Relaxed structures: Pm-3m PaIr3(100) on Fm-3m TiN(100)

1 cell of PaIr3(100) on 2 of TiN(100), with [001] along [001]; the film is strained by +4.5% and +4.5% in the plane and −3.8% along its normal. The learned potential PET-MAD placed the film on the substrate, for up to three pairs of terminations. DFT then relaxed up to 6 Å on each side of the interface, with the rest of the substrate held and the rest of the film rigid, and the same atoms of each slab alone.

The interface (9 Ir, 12 N, 3 Pa and 12 Ti atoms), relaxed in r2SCAN+rVV10:
36
Lattice="2.9929 2.9929 0 -2.9929 2.9929 0 0 0 35.84" pbc="T T F"
N -2.991 2.993 6.696
N 0.001 2.993 6.696
Ti -1.496 4.487 6.878
Ti 1.497 4.487 6.878
Ti -0.002 2.991 8.879
Ti 2.991 2.991 8.879
N -1.497 4.488 8.859
N 1.496 4.488 8.859
Ti 1.494 1.496 10.959
N 0 2.992 10.989
Ti 1.494 4.489 10.959
N 0 5.984 10.989
N 1.495 1.496 13.078
Ti -0.002 2.992 13.108
Ti 2.992 2.992 13.098
N 1.495 4.488 13.078
Ti 1.495 1.495 15.174
Ti 1.495 4.488 15.175
N -0.002 2.992 15.278
N 2.991 2.992 15.266
N 1.496 1.497 17.264
N 1.495 4.487 17.264
Ti -0.002 2.992 17.391
Ti 2.989 2.991 17.437
Ir 1.481 1.484 19.336
Ir 1.486 4.492 19.336
Ir -2.987 2.993 21.3
Pa -0.003 2.99 21.308
Ir 1.495 1.497 23.264
Ir 1.493 4.485 23.264
Pa -0.007 2.989 25.198
Ir 2.991 2.992 25.219
Ir -1.491 1.498 27.189
Ir 1.492 1.496 27.192
Ir -0.003 5.974 29.035
Pa -0.002 2.989 29.136

The strained slab of Pm-3m PaIr3(100) alone (9 Ir and 3 Pa atoms), relaxed in r2SCAN+rVV10:
12
Lattice="2.9929 2.9929 0 -2.9929 2.9929 0 0 0 23.04" pbc="T T F"
Ir -1.496 1.497 6.717
Ir 1.497 1.498 6.718
Pa -0.001 2.994 8.423
Ir 0 0.001 8.505
Ir 1.496 1.499 10.472
Ir 1.494 4.49 10.472
Ir 0.001 0.004 12.401
Pa -0.004 2.994 12.38
Ir -1.487 1.502 14.371
Ir 1.496 1.5 14.374
Ir 0 5.978 16.217
Pa 0.001 2.993 16.318

The interface (9 Ir, 12 N, 3 Pa and 12 Ti atoms), relaxed in r2SCAN+rVV10:
36
Lattice="2.9929 2.9929 0 -2.9929 2.9929 0 0 0 35.84" pbc="T T F"
N -2.991 2.993 6.662
N 0.001 2.993 6.662
Ti -1.496 4.487 6.845
Ti 1.497 4.487 6.845
Ti -0.002 2.991 8.846
Ti 2.991 2.991 8.846
N -1.497 4.488 8.826
N 1.496 4.488 8.826
Ti 1.494 1.496 10.926
Ti 1.494 4.489 10.926
N 0 2.992 10.955
N 0 5.984 10.955
N 1.496 1.496 13.036
N 1.494 4.489 13.042
Ti -0.001 2.992 13.071
Ti 2.991 2.993 13.07
Ti 1.495 4.489 15.111
Ti 1.494 1.494 15.177
N -0.002 2.992 15.188
N 2.99 2.991 15.188
Ti -0.002 2.991 17.235
Ti 2.991 2.991 17.235
N 1.494 1.495 17.332
N 1.494 4.488 17.278
Ir 1.494 4.487 19.339
Pa 1.494 1.494 19.717
Ir -0.003 2.99 21.512
Ir -0.002 5.983 21.513
Pa 1.494 1.494 23.524
Ir 1.494 4.486 23.461
Ir -0.005 2.989 25.413
Ir -0.001 5.983 25.414
Ir 1.495 4.487 27.367
Pa 1.494 1.494 27.452
Ir -2.985 2.989 29.15
Ir 0.001 2.988 29.151

The strained slab of Pm-3m PaIr3(100) alone (9 Ir and 3 Pa atoms), relaxed in r2SCAN+rVV10:
12
Lattice="2.9929 2.9929 0 -2.9929 2.9929 0 0 0 23.04" pbc="T T F"
Pa -1.493 4.492 6.744
Ir -1.491 1.492 6.979
Ir -2.987 2.991 8.687
Ir 0.003 2.992 8.687
Ir -1.492 1.495 10.655
Pa -1.492 4.489 10.666
Ir -2.987 2.992 12.581
Ir 0.002 2.992 12.58
Ir -1.49 1.497 14.534
Pa -1.491 4.489 14.619
Ir -2.977 2.991 16.317
Ir 0.009 2.99 16.319

The interface (9 Ir, 12 N, 3 Pa and 12 Ti atoms), relaxed in r2SCAN+rVV10:
36
Lattice="2.9929 2.9929 0 -2.9929 2.9929 0 0 0 38.4" pbc="T T F"
N -2.991 2.993 7.333
N 0.001 2.993 7.333
Ti -1.496 4.487 7.515
Ti 1.497 4.487 7.515
Ti -0.002 2.991 9.516
Ti 2.991 2.991 9.516
N -1.497 4.488 9.496
N 1.496 4.488 9.496
Ti 1.494 1.496 11.596
N 0 2.992 11.626
Ti 1.494 4.489 11.596
N 0 5.984 11.626
Ti 0.001 0.001 13.746
N 1.498 1.498 13.698
Ti -0.003 2.99 13.734
N 1.494 4.487 13.722
Ti -1.491 1.502 15.833
Ti 1.495 1.495 15.831
N 0.001 0.001 15.893
N 0.002 2.995 15.902
N -1.485 4.5 17.915
N 1.485 4.478 17.873
Ti 2.985 2.985 17.959
Ti 0.023 3.015 18.054
Ir -1.33 1.66 19.88
Pa -0.18 5.799 21.626
Ir -0.108 2.877 21.722
Ir -1.576 4.402 23.621
Ir 1.424 4.409 23.609
Ir -0.07 2.916 25.567
Pa -0.07 5.909 25.564
Ir -1.564 4.413 27.513
Ir 1.425 4.413 27.488
Ir -0.07 2.912 29.386
Pa -0.077 5.907 29.571
Ir -1.573 4.393 31.092

The strained slab of Pm-3m PaIr3(100) alone (9 Ir and 3 Pa atoms), relaxed in r2SCAN+rVV10:
12
Lattice="2.9929 2.9929 0 -2.9929 2.9929 0 0 0 25.6" pbc="T T F"
Ir 1.498 4.474 7.281
Pa 0.001 5.971 8.819
Ir 0.001 2.978 8.994
Ir -1.495 4.476 10.867
Ir 1.497 4.474 10.857
Ir 0.001 2.978 12.803
Pa 0.001 5.971 12.8
Ir -1.493 4.476 14.749
Ir 1.496 4.476 14.724
Ir 0.001 2.975 16.622
Pa -0.007 5.97 16.807
Ir -1.503 4.456 18.328
